Relaxed structures from a DFT study of an O vacancy holding one H in amorphous In-Ga-Zn oxide (In:Ga:Zn = 1:2:1)

They can include metastable forms and reference structures, such as a clean host or a free molecule. Learned potentials proposed many of the starting structures, and made any amorphous part.

A periodic cell (Ga36In18O99Zn18), relaxed in r2SCAN:
171
Lattice="13.0268 0 0 0 13.0268 0 0 0 13.0268" pbc="T T T"
Ga 1.262 2.635 0.122
O 12.816 3.814 0.097
Ga 3.38 8.183 0.089
O 8.464 12.89 0.181
Ga 10.372 8.101 0.292
O 8.131 5.396 0.425
O 7.044 2.564 0.641
O 4.896 9.055 0.576
Ga 8.613 1.554 0.743
O 10.201 9.936 0.681
O 12.365 8.454 0.795
Ga 11.99 10.329 0.808
Ga 11.303 3.116 0.932
O 0.337 11.646 0.939
Zn 8.786 11.233 1.107
O 2.263 4.198 1.189
Ga 1.45 5.848 1.15
Ga 0.103 0.452 1.373
O 1.749 1.337 1.377
O 4.288 2.328 1.463
O 2.917 7.016 1.545
O 7.403 9.867 1.654
O 11.704 1.59 1.87
O 9.691 7.266 1.876
O 10.624 4.488 2.026
Ga 9.075 5.482 1.966
Ga 3.678 3.939 2.298
Zn 5.687 8.97 2.347
O 5.423 4.519 2.356
In 3.444 0.514 2.453
O 0.303 6.083 2.522
Ga 8.43 8.529 2.521
O 8.523 1.66 2.597
In 6.4 2.375 2.645
O 6.927 7.46 2.63
Zn 12.737 8.079 2.701
O 12.013 10.211 2.805
O 3.008 11.539 2.761
O 5.561 0.387 2.938
O 9.518 11.791 2.918
In 0.952 11.049 3.026
Ga 6.359 5.837 3.207
Ga 2.734 7.809 3.211
O 1.37 8.994 3.19
O 0.31 0.073 3.42
O 7.999 4.959 3.44
O 4.247 8.749 3.527
In 11.731 5.288 3.645
Ga 9.172 0.369 3.729
Zn 12.017 1.563 3.753
Ga 10.515 10.535 3.829
O 9.426 9.015 4.013
O 3.135 3.956 4.119
O 12.437 3.415 4.275
O 3.108 1.04 4.422
O 12.071 7.293 4.428
Ga 6.042 12.597 4.502
In 3.514 10.373 4.553
O 6.075 2.747 4.697
O 5.494 6.271 4.728
O 10.643 0.712 4.791
Zn 1.324 3.832 4.8
O 2.349 6.855 4.765
O 5.559 10.878 4.817
O 7.763 0.187 4.901
Zn 4.231 2.395 5.146
Zn 3.746 5.524 5.121
O 10.131 5.562 5.061
O 1.626 11.132 5.139
Zn 10.247 7.546 5.211
In 1.425 0.236 5.326
Ga 8.547 4.663 5.275
Ga 0.601 7.038 5.484
O 11.108 10.95 5.547
O 8.65 2.892 5.703
Ga 7.152 1.725 5.869
O 1.015 2.269 6.018
O 0.519 5.243 6.045
O 5.601 0.42 6.133
Zn 12.16 3.234 6.182
O 3.738 9.227 6.413
Ga 11.182 12.943 6.385
Ga 6.075 6.455 6.459
O 0.453 8.468 6.573
In 6.016 9.93 6.637
O 7.525 5.365 6.712
In 0.241 10.498 6.672
O 12.963 12.607 6.767
O 9.601 8.23 6.886
O 4.38 5.776 7.011
O 3.995 2.416 7.111
O 7.832 10.879 7.069
O 11.248 1.721 7.202
Zn 3.217 7.41 7.176
In 9.905 10.235 7.162
O 2.612 0.228 7.348
Zn 9.407 2.37 7.416
O 6.299 8.021 7.366
Ga 4.426 0.561 7.49
Ga 2.12 2.187 7.501
O 7.718 1.244 7.675
O 10.019 12.307 7.71
Ga 8.179 12.488 7.931
O 12.284 3.924 8.044
Ga 0.778 5.091 8.025
O 1.631 6.73 8.107
O 2.201 3.896 8.166
Ga 3.378 9.909 8.153
O 11.85 9.924 8.227
O 4.936 10.918 8.184
Zn 4.279 4.203 8.252
O 1.731 10.631 8.301
O 11.537 6.737 8.53
Zn 12.998 8.077 8.489
Ga 9.968 7.667 8.593
Ga 12.293 2.149 8.711
O 9.293 3.711 8.743
O 6.005 3.472 8.903
In 7.505 4.929 8.948
Zn 10.803 4.996 8.904
O 1.012 1.651 8.983
O 3.704 8.288 9.032
In 1.49 12.562 9.063
O 4.875 0.44 9.251
Zn 5.648 7.938 9.294
O 8.872 6.498 9.464
O 9.734 9.308 9.619
Zn 6.075 11.043 9.733
O 7.642 12.179 9.659
In 6.486 1.689 9.804
O 3.567 5.048 9.987
O 6.166 6.239 10.027
O 0.751 5.077 10.073
O 12.798 12.284 10.105
O 11.339 1.839 10.206
Zn 2.126 3.702 10.228
In 2.289 6.873 10.156
In 11.474 10.651 10.153
O 0.591 8.083 10.37
O 6.593 9.212 10.441
In 9.595 2.876 10.794
O 8.187 1.36 10.906
O 10.731 4.629 10.863
Ga 8.408 9.205 10.889
O 2.485 12.346 10.964
Ga 4.22 12.924 11.005
O 7.922 4.257 11.099
Ga 4.847 5.652 11.126
Ga 11.909 0.415 11.233
O 10.441 12.257 11.193
Ga 8.585 12.535 11.331
In 9.159 6.04 11.542
O 5.256 11.512 11.465
O 5.079 1.417 11.623
In 12.48 5.402 11.656
O 3.784 7.065 11.714
O 2.566 2.768 11.853
O 12.558 10.162 11.909
O 8.146 10.739 11.926
Zn 1.392 11.152 12.103
O 11.044 6.835 12.183
O 8.713 7.997 12.225
Ga 0.409 8.399 12.195
O 5.234 4.323 12.373
O 0.998 6.543 12.543
O 12.963 1.072 12.568
Ga 4.282 2.704 12.616
In 6.27 10.079 12.562
Ga 7.057 4.11 12.726
O 2.004 9.315 12.662
O 9.896 2.574 12.92

A periodic cell (Ga36HIn18O98Zn18, charge +1), relaxed in r2SCAN:
171
Lattice="13.0268 0 0 0 13.0268 0 0 0 13.0268" pbc="T T T"
Ga 1.227 2.615 0.081
Ga 3.398 8.314 0.078
O 12.823 3.841 0.161
O 8.439 12.888 0.178
Ga 10.367 8.115 0.314
O 8.181 5.366 0.505
O 7.026 2.548 0.62
O 4.883 9.191 0.621
Ga 8.594 1.55 0.733
O 10.192 9.939 0.735
O 12.366 8.463 0.814
Ga 11.977 10.339 0.838
Ga 11.295 3.079 0.921
Ga 1.637 5.92 1.038
O 0.296 11.679 0.97
O 2.401 4.266 1.108
Zn 8.781 11.241 1.112
Ga 0.071 0.466 1.401
O 1.688 1.418 1.441
O 4.303 2.349 1.443
O 3.009 7.113 1.528
O 7.407 9.889 1.699
O 11.648 1.559 1.889
O 9.709 7.305 1.915
Ga 9.142 5.524 2.031
O 10.674 4.47 2.074
Ga 3.818 4.027 2.23
O 5.592 4.533 2.317
In 3.408 0.575 2.45
O 0.538 6.216 2.447
Zn 5.67 8.956 2.378
O 8.498 1.667 2.595
In 6.393 2.356 2.629
Ga 8.442 8.562 2.56
O 6.94 7.494 2.699
Zn 12.734 8.112 2.71
O 12.012 10.2 2.852
O 2.987 11.627 2.878
O 9.525 11.833 2.908
O 5.484 0.409 2.98
In 0.942 11.067 3.042
Ga 2.691 7.788 3.237
O 1.359 9.014 3.224
Ga 6.441 5.848 3.283
In 12.13 5.147 3.386
O 0.293 0.075 3.486
O 8.162 5.138 3.61
O 4.216 8.724 3.558
Ga 9.131 0.382 3.74
Zn 11.942 1.505 3.782
Ga 10.518 10.616 3.85
O 3.226 3.996 4.012
O 9.462 9.075 4.037
O 12.666 3.313 4.142
O 2.848 1.347 4.327
Zn 1.599 2.994 4.319
O 11.96 7.029 4.331
Ga 6.02 12.571 4.5
In 3.488 10.337 4.584
O 6.096 2.777 4.676
O 5.452 6.225 4.74
O 10.593 0.681 4.82
O 2.272 6.875 4.833
O 5.535 10.866 4.845
O 7.72 0.18 4.905
Zn 3.66 5.508 5.133
Zn 4.297 2.368 5.175
O 1.59 11.096 5.178
Zn 10.501 7.859 5.255
In 1.404 0.167 5.41
Ga 8.607 4.682 5.438
Ga 0.524 6.959 5.542
H 10.083 5.29 5.552
O 11.09 10.951 5.594
O 8.635 2.879 5.717
Ga 7.14 1.738 5.858
O 5.468 0.503 6.035
O 0.996 2.217 6.064
Zn 12.418 3.436 6.168
O 0.308 5.254 6.172
O 13.003 8.423 6.44
O 3.702 9.219 6.433
Ga 11.17 12.985 6.44
Ga 6.025 6.439 6.469
In 6.012 9.918 6.657
In 0.172 10.458 6.67
O 7.467 5.353 6.78
O 9.626 8.234 6.881
O 12.939 12.574 6.859
O 4.325 5.774 7.016
O 3.962 2.435 7.134
O 7.818 10.896 7.074
O 11.264 1.77 7.153
Zn 3.215 7.41 7.19
In 9.876 10.263 7.237
O 2.617 0.209 7.321
Zn 9.419 2.368 7.415
O 6.27 8.008 7.376
Ga 4.419 0.574 7.505
Ga 2.104 2.223 7.536
O 7.66 1.244 7.665
O 9.999 12.344 7.749
Ga 8.155 12.507 7.953
O 12.27 3.93 8.131
Ga 0.726 5.159 8.084
O 1.552 6.845 8.065
O 2.157 3.936 8.206
Ga 3.36 9.919 8.165
O 4.921 10.92 8.188
Zn 4.243 4.237 8.286
O 11.823 9.959 8.283
O 1.686 10.589 8.27
Zn 12.917 8.102 8.501
O 11.502 6.731 8.594
Ga 9.936 7.657 8.61
Ga 12.271 2.152 8.684
O 9.251 3.697 8.762
O 5.957 3.508 8.94
Zn 10.771 4.978 8.93
O 0.984 1.617 8.964
In 7.472 4.944 8.999
O 3.692 8.303 9.046
In 1.433 12.541 9.003
O 4.922 0.43 9.235
Zn 5.635 7.954 9.319
O 8.854 6.496 9.498
O 9.685 9.312 9.602
Zn 6.059 11.057 9.742
O 7.664 12.136 9.671
In 6.467 1.737 9.827
O 3.541 5.133 10.01
O 0.75 5.167 10.091
O 6.157 6.27 10.072
O 11.328 1.808 10.188
In 2.266 6.959 10.164
In 11.438 10.652 10.203
Zn 2.119 3.781 10.251
O 12.895 12.207 10.286
O 0.567 8.166 10.366
O 6.564 9.231 10.47
In 9.583 2.868 10.795
O 8.177 1.355 10.893
O 10.733 4.611 10.891
Ga 8.377 9.193 10.897
O 2.506 12.349 10.874
Ga 4.218 12.949 10.977
O 7.911 4.269 11.149
Ga 11.915 0.425 11.245
Ga 4.823 5.715 11.165
O 10.44 12.278 11.199
Ga 8.576 12.532 11.329
O 5.287 11.577 11.479
O 5.043 1.468 11.586
In 9.162 6.024 11.582
In 12.473 5.412 11.682
O 3.781 7.151 11.733
O 2.536 2.772 11.831
O 8.171 10.73 11.944
O 12.491 10.149 11.953
Zn 1.307 11.193 11.955
O 8.731 7.994 12.23
Ga 0.404 8.436 12.206
O 11.033 6.786 12.276
O 5.218 4.367 12.399
O 1.024 6.588 12.487
O 12.946 1.121 12.592
Ga 4.258 2.745 12.597
O 1.983 9.393 12.639
In 6.282 10.152 12.595
Ga 7.042 4.141 12.785
O 9.889 2.563 12.919

A periodic cell (Ga36HIn18O98Zn18, charge +1), relaxed in HSE06:
171
Lattice="13.0268 0 0 0 13.0268 0 0 0 13.0268" pbc="T T T"
O 12.823 3.774 0.12
Ga 3.417 8.316 0.073
O 8.448 12.883 0.163
Ga 10.367 8.11 0.311
O 8.18 5.36 0.517
O 7.03 2.545 0.629
O 4.894 9.206 0.605
Ga 8.588 1.54 0.727
O 10.214 9.944 0.684
O 12.372 8.474 0.775
Ga 11.99 10.339 0.817
Ga 11.286 3.076 0.918
Ga 1.683 5.928 1.026
O 0.31 11.659 0.995
O 2.51 4.327 1.101
Zn 8.787 11.226 1.102
Ga 0.073 0.435 1.44
O 1.692 1.372 1.376
O 4.301 2.344 1.469
O 3.008 7.161 1.528
O 7.414 9.883 1.701
O 11.674 1.567 1.882
O 9.699 7.315 1.912
Ga 9.155 5.53 2.029
O 10.684 4.471 2.072
Ga 3.851 4.034 2.264
O 5.627 4.517 2.336
O 0.52 6.213 2.391
Zn 5.665 8.959 2.366
In 3.394 0.572 2.452
O 8.491 1.63 2.585
In 6.392 2.32 2.623
Ga 8.423 8.553 2.563
O 6.924 7.491 2.693
Zn 12.741 8.105 2.679
O 12.009 10.187 2.834
O 2.971 11.634 2.893
O 9.528 11.806 2.909
O 5.464 0.396 2.986
In 0.935 11.057 3.06
Ga 2.692 7.818 3.235
O 1.344 9.017 3.225
Ga 6.457 5.843 3.289
In 12.152 5.148 3.357
O 0.293 0.076 3.477
O 8.189 5.175 3.624
O 4.207 8.76 3.556
Ga 9.13 0.352 3.732
Zn 11.939 1.521 3.781
Ga 10.52 10.584 3.842
O 3.254 3.985 4.04
O 9.456 9.05 4.033
O 12.675 3.334 4.146
O 2.839 1.34 4.323
Zn 1.612 3.001 4.335
O 11.968 7.006 4.333
Ga 6.006 12.584 4.514
In 3.491 10.353 4.602
O 6.11 2.744 4.659
O 5.471 6.225 4.745
O 10.59 0.677 4.807
O 2.26 6.856 4.785
O 7.713 0.177 4.889
O 5.52 10.885 4.879
Zn 3.666 5.531 5.13
Zn 4.306 2.357 5.178
Zn 10.447 7.794 5.236
O 1.597 11.104 5.182
In 1.41 0.166 5.41
Ga 8.598 4.711 5.458
Ga 0.529 6.96 5.532
H 10.054 5.379 5.587
O 11.09 10.926 5.576
O 8.639 2.914 5.724
Ga 7.168 1.738 5.846
O 5.465 0.514 6.049
O 1.001 2.216 6.064
Zn 12.44 3.456 6.175
O 0.325 5.269 6.198
O 3.691 9.226 6.441
Ga 11.168 12.992 6.429
Ga 6.021 6.454 6.476
O 0.065 8.43 6.452
In 6.018 9.937 6.671
In 0.177 10.461 6.678
O 7.455 5.369 6.801
O 12.934 12.569 6.808
O 9.634 8.232 6.89
O 4.326 5.789 7.016
O 3.955 2.446 7.135
O 7.827 10.892 7.074
O 11.256 1.766 7.158
Zn 3.221 7.42 7.23
In 9.885 10.256 7.204
O 2.622 0.227 7.335
Zn 9.411 2.375 7.426
O 6.254 8.028 7.369
Ga 4.423 0.603 7.52
Ga 2.099 2.223 7.54
O 7.688 1.232 7.631
O 10.005 12.324 7.721
Ga 8.169 12.505 7.95
O 12.274 3.926 8.134
Ga 0.732 5.155 8.102
O 1.569 6.829 8.103
O 2.156 3.928 8.221
Ga 3.362 9.929 8.165
O 4.925 10.92 8.196
Zn 4.241 4.25 8.287
O 11.817 9.942 8.266
O 1.699 10.62 8.266
Zn 12.922 8.084 8.493
O 11.491 6.738 8.6
Ga 9.931 7.663 8.621
Ga 12.258 2.147 8.684
O 9.244 3.704 8.776
Zn 10.78 4.978 8.946
O 0.97 1.615 8.954
O 5.96 3.517 8.962
In 7.476 4.949 9.013
In 1.439 12.551 9.012
O 3.687 8.322 9.062
O 4.92 0.454 9.254
Zn 5.635 7.964 9.325
O 8.859 6.491 9.512
O 9.696 9.306 9.623
Zn 6.062 11.073 9.748
O 7.68 12.124 9.665
In 6.421 1.777 9.9
O 3.536 5.139 10.02
O 0.734 5.167 10.106
O 6.144 6.267 10.061
O 11.309 1.822 10.19
In 2.264 6.958 10.178
In 11.452 10.641 10.181
O 12.818 12.244 10.155
Zn 2.113 3.798 10.257
O 0.573 8.163 10.371
O 6.567 9.24 10.48
In 9.569 2.876 10.799
O 8.159 1.36 10.881
O 10.735 4.605 10.899
Ga 8.38 9.199 10.906
O 2.478 12.374 10.897
Ga 4.196 12.969 10.989
Ga 11.873 0.399 11.195
O 7.907 4.274 11.169
Ga 4.824 5.713 11.166
O 10.421 12.248 11.176
Ga 8.571 12.529 11.319
O 5.264 11.596 11.477
O 4.988 1.496 11.611
In 9.171 6.011 11.591
In 12.475 5.399 11.707
O 3.784 7.148 11.733
O 2.503 2.766 11.827
O 12.541 10.194 11.928
O 8.145 10.73 11.95
Zn 1.354 11.187 12.01
O 8.761 7.985 12.209
Ga 0.428 8.445 12.197
O 5.216 4.364 12.397
O 11.018 6.711 12.36
O 1.028 6.585 12.486
O 12.917 1.025 12.569
Ga 4.203 2.777 12.639
O 2.005 9.39 12.637
In 6.264 10.172 12.574
Ga 7.034 4.143 12.806
O 9.883 2.554 12.922
Ga 1.133 2.461 12.987

A periodic cell (Ga36In18O99Zn18), relaxed in HSE06:
171
Lattice="13.0268 0 0 0 13.0268 0 0 0 13.0268" pbc="T T T"
Ga 1.261 2.641 0.139
O 12.811 3.807 0.098
Ga 3.378 8.178 0.082
O 8.481 12.894 0.159
Ga 10.375 8.092 0.296
O 8.141 5.388 0.425
O 7.04 2.566 0.639
O 4.896 9.053 0.55
Ga 8.607 1.552 0.733
O 10.21 9.929 0.67
O 12.363 8.451 0.792
Ga 11.994 10.319 0.807
Ga 11.296 3.119 0.932
O 0.325 11.646 0.943
Zn 8.787 11.225 1.092
O 2.254 4.205 1.215
Ga 1.444 5.854 1.161
Ga 0.101 0.45 1.365
O 1.746 1.331 1.376
O 4.28 2.329 1.465
O 2.902 7.032 1.545
O 7.399 9.86 1.645
O 11.714 1.596 1.863
O 9.677 7.269 1.874
O 10.623 4.486 2.036
Ga 9.079 5.485 1.967
Ga 3.679 3.937 2.307
Zn 5.672 8.956 2.326
O 5.418 4.521 2.353
In 3.423 0.511 2.464
O 0.286 6.081 2.521
Ga 8.415 8.525 2.517
O 8.5 1.635 2.583
In 6.385 2.343 2.629
O 6.914 7.458 2.623
Zn 12.733 8.077 2.708
O 12.008 10.216 2.803
O 2.988 11.549 2.779
O 5.533 0.375 2.932
O 9.507 11.782 2.912
In 0.94 11.055 3.035
Ga 6.358 5.833 3.201
Ga 2.718 7.83 3.205
O 1.355 9.009 3.181
O 0.314 0.076 3.425
O 8.003 4.981 3.442
O 4.227 8.773 3.514
In 11.73 5.282 3.65
Ga 9.159 0.354 3.719
Zn 12.011 1.565 3.745
Ga 10.504 10.528 3.819
O 9.421 9.007 4.002
O 3.142 3.962 4.124
O 12.439 3.421 4.281
O 3.093 1.044 4.421
O 12.077 7.275 4.442
Ga 6.021 12.604 4.502
In 3.508 10.377 4.561
O 6.072 2.721 4.667
O 5.504 6.272 4.723
O 10.629 0.711 4.775
Zn 1.328 3.827 4.804
O 2.338 6.867 4.75
O 5.536 10.894 4.845
O 7.744 0.185 4.88
Zn 4.23 2.393 5.147
Zn 3.745 5.551 5.105
O 10.128 5.56 5.053
O 1.628 11.13 5.144
Zn 10.245 7.544 5.218
In 1.426 0.23 5.325
Ga 8.543 4.671 5.274
Ga 0.604 7.036 5.498
O 11.087 10.951 5.533
O 8.632 2.906 5.707
Ga 7.155 1.72 5.852
O 1.024 2.262 6.019
O 5.586 0.439 6.126
O 0.545 5.242 6.061
Zn 12.177 3.227 6.191
O 3.73 9.236 6.418
Ga 11.179 12.935 6.359
Ga 6.075 6.461 6.453
O 0.451 8.471 6.582
In 6.025 9.944 6.642
O 7.524 5.377 6.713
In 0.262 10.498 6.693
O 12.957 12.595 6.731
O 9.615 8.245 6.901
O 4.382 5.783 6.999
O 3.986 2.427 7.113
In 9.916 10.243 7.15
O 7.841 10.88 7.06
O 11.242 1.721 7.191
Zn 3.228 7.414 7.196
O 6.287 8.032 7.347
O 2.623 0.236 7.37
Zn 9.395 2.368 7.415
Ga 4.432 0.59 7.496
Ga 2.11 2.176 7.509
O 7.72 1.229 7.654
O 10.023 12.306 7.686
Ga 8.19 12.484 7.928
Ga 0.791 5.079 8.037
O 12.292 3.919 8.052
O 1.634 6.721 8.115
O 2.196 3.871 8.201
Zn 4.279 4.214 8.247
Ga 3.39 9.911 8.155
O 11.851 9.944 8.23
O 4.957 10.893 8.202
O 1.751 10.651 8.301
O 11.524 6.745 8.542
Zn 12.992 8.064 8.495
Ga 9.963 7.678 8.607
Ga 12.277 2.14 8.704
O 9.291 3.709 8.748
O 6.017 3.483 8.903
Zn 10.81 4.995 8.911
O 0.984 1.622 8.964
In 7.515 4.933 8.952
O 3.706 8.292 9.036
In 1.504 12.563 9.082
O 4.914 0.438 9.246
Zn 5.662 7.946 9.29
O 8.88 6.491 9.472
O 9.749 9.302 9.644
Zn 6.102 11.044 9.743
O 7.689 12.143 9.654
In 6.479 1.72 9.817
O 3.571 5.061 9.983
O 6.162 6.235 10.014
O 0.75 5.088 10.087
O 12.823 12.269 10.13
O 11.329 1.826 10.2
In 2.292 6.88 10.152
In 11.485 10.651 10.157
Zn 2.133 3.728 10.254
O 0.604 8.079 10.377
O 6.605 9.208 10.457
In 9.596 2.876 10.794
O 8.188 1.358 10.873
O 10.738 4.619 10.866
Ga 8.418 9.208 10.905
O 2.51 12.347 10.96
Ga 4.24 12.928 10.997
O 7.93 4.259 11.105
Ga 4.849 5.658 11.12
Ga 11.917 0.412 11.228
O 10.452 12.253 11.175
Ga 8.6 12.531 11.318
In 9.172 6.031 11.544
O 5.279 11.531 11.472
O 5.065 1.44 11.605
In 12.48 5.394 11.666
O 3.773 7.056 11.713
O 2.565 2.789 11.877
O 12.559 10.15 11.907
O 8.14 10.737 11.937
Zn 1.395 11.147 12.1
O 11.04 6.795 12.22
O 8.737 7.984 12.214
Ga 0.415 8.395 12.2
O 5.242 4.327 12.363
O 12.96 1.071 12.567
Ga 4.282 2.713 12.623
O 0.984 6.538 12.557
In 6.265 10.083 12.556
Ga 7.06 4.115 12.729
O 2.007 9.311 12.655
O 9.889 2.578 12.921

A periodic cell (Ga36In18O99Zn18), relaxed in r2SCAN:
171
Lattice="13.0268 0 0 0 13.0268 0 0 0 13.0268" pbc="T T T"
Ga 1.239 2.654 0.114
O 12.801 3.833 0.124
Ga 3.357 8.233 0.111
O 8.463 12.884 0.175
Ga 10.36 8.1 0.309
O 8.159 5.37 0.441
O 7.038 2.546 0.624
O 4.864 9.117 0.605
Ga 8.612 1.546 0.739
O 10.179 9.926 0.716
O 12.349 8.454 0.828
Ga 11.967 10.33 0.841
Ga 11.289 3.114 0.947
O 0.294 11.677 0.958
O 2.293 4.233 1.138
Ga 1.465 5.874 1.143
Zn 8.767 11.225 1.106
Ga 0.052 0.472 1.389
O 1.673 1.412 1.44
O 4.278 2.343 1.423
O 2.919 7.042 1.563
O 7.383 9.869 1.667
O 11.633 1.568 1.886
O 9.676 7.27 1.887
Ga 9.098 5.482 1.988
O 10.641 4.479 2.064
Ga 3.744 4.007 2.214
O 5.5 4.533 2.271
In 3.389 0.583 2.45
Zn 5.664 8.97 2.366
O 0.325 6.117 2.51
Ga 8.418 8.535 2.536
O 8.489 1.63 2.596
In 6.391 2.384 2.625
O 6.91 7.477 2.668
Zn 12.742 8.094 2.724
O 12 10.222 2.83
O 2.98 11.632 2.862
O 9.481 11.759 2.934
O 5.472 0.435 2.979
In 0.925 11.08 3.042
Ga 6.363 5.839 3.218
Ga 2.701 7.798 3.248
O 1.378 9.033 3.194
O 0.271 0.087 3.476
O 8.015 4.99 3.461
O 4.223 8.74 3.549
Ga 9.13 0.336 3.729
In 11.824 5.254 3.656
Zn 11.926 1.551 3.782
Ga 10.498 10.521 3.855
O 3.197 3.995 4.012
O 9.415 8.998 4.036
O 12.606 3.357 4.167
O 2.822 1.37 4.316
Zn 1.531 3.057 4.314
O 12.067 7.29 4.419
Ga 6.012 12.584 4.49
In 3.477 10.35 4.577
O 6.088 2.786 4.673
O 5.434 6.223 4.712
O 10.586 0.672 4.801
O 2.296 6.879 4.825
O 5.528 10.877 4.829
O 7.715 0.178 4.9
Zn 3.651 5.502 5.136
O 10.188 5.513 5.067
Zn 4.275 2.384 5.153
Zn 10.259 7.514 5.22
O 1.596 11.126 5.171
Ga 8.572 4.666 5.277
In 1.383 0.195 5.392
Ga 0.543 7.021 5.545
O 11.105 10.935 5.569
O 8.646 2.889 5.685
Ga 7.147 1.744 5.843
O 5.47 0.508 6.031
O 0.98 2.241 6.064
Zn 12.4 3.493 6.163
O 0.328 5.309 6.198
Ga 6.043 6.43 6.431
O 3.726 9.232 6.429
Ga 11.164 12.978 6.416
O 0.392 8.469 6.61
In 6.006 9.915 6.638
O 7.522 5.372 6.694
In 0.19 10.484 6.689
O 12.932 12.588 6.84
O 9.63 8.216 6.901
O 4.349 5.774 7.007
O 11.253 1.754 7.149
O 3.961 2.443 7.113
O 7.82 10.882 7.054
Zn 3.207 7.419 7.182
In 9.89 10.232 7.176
O 2.609 0.227 7.319
O 6.28 7.998 7.344
Zn 9.429 2.388 7.383
Ga 4.413 0.587 7.492
Ga 2.099 2.219 7.524
O 7.678 1.238 7.643
O 10.003 12.312 7.721
Ga 8.166 12.492 7.928
O 12.274 3.924 8.124
Ga 0.742 5.146 8.096
O 1.647 6.766 8.149
O 2.165 3.914 8.218
Ga 3.372 9.922 8.168
O 4.937 10.925 8.18
Zn 4.247 4.233 8.272
O 11.822 9.944 8.266
O 1.718 10.631 8.298
Zn 12.995 8.093 8.53
O 11.546 6.743 8.623
Ga 9.976 7.668 8.618
Ga 12.266 2.138 8.668
O 9.271 3.697 8.743
O 5.987 3.495 8.881
In 7.496 4.938 8.945
Zn 10.784 4.99 8.921
O 0.981 1.618 8.967
In 1.463 12.56 9.043
O 3.716 8.312 9.05
O 4.907 0.442 9.227
Zn 5.652 7.94 9.285
O 8.874 6.486 9.469
O 9.71 9.303 9.633
Zn 6.076 11.041 9.731
O 7.66 12.148 9.653
In 6.487 1.726 9.793
O 3.566 5.085 10.013
O 6.172 6.254 10.042
O 0.754 5.13 10.115
O 11.327 1.801 10.178
In 2.297 6.925 10.189
In 11.447 10.645 10.189
Zn 2.121 3.75 10.257
O 12.887 12.208 10.272
O 0.608 8.148 10.392
O 6.577 9.213 10.451
In 9.594 2.863 10.79
O 8.181 1.35 10.888
O 10.72 4.617 10.887
Ga 8.389 9.193 10.904
O 2.51 12.352 10.921
Ga 4.232 12.934 10.979
O 7.908 4.247 11.102
Ga 4.849 5.689 11.147
Ga 11.913 0.42 11.245
O 10.437 12.268 11.186
Ga 8.576 12.527 11.324
O 5.285 11.545 11.466
O 5.075 1.445 11.581
In 9.15 6.03 11.553
In 12.462 5.416 11.677
O 3.79 7.103 11.748
O 2.544 2.753 11.843
O 8.144 10.732 11.938
O 12.496 10.139 11.951
Zn 1.311 11.179 12.005
O 11.032 6.846 12.187
O 8.696 7.985 12.238
Ga 0.392 8.415 12.224
O 5.23 4.336 12.373
O 0.992 6.571 12.545
O 12.942 1.111 12.588
Ga 4.271 2.717 12.581
In 6.257 10.093 12.572
Ga 7.053 4.111 12.738
O 1.977 9.359 12.672
O 9.89 2.572 12.921
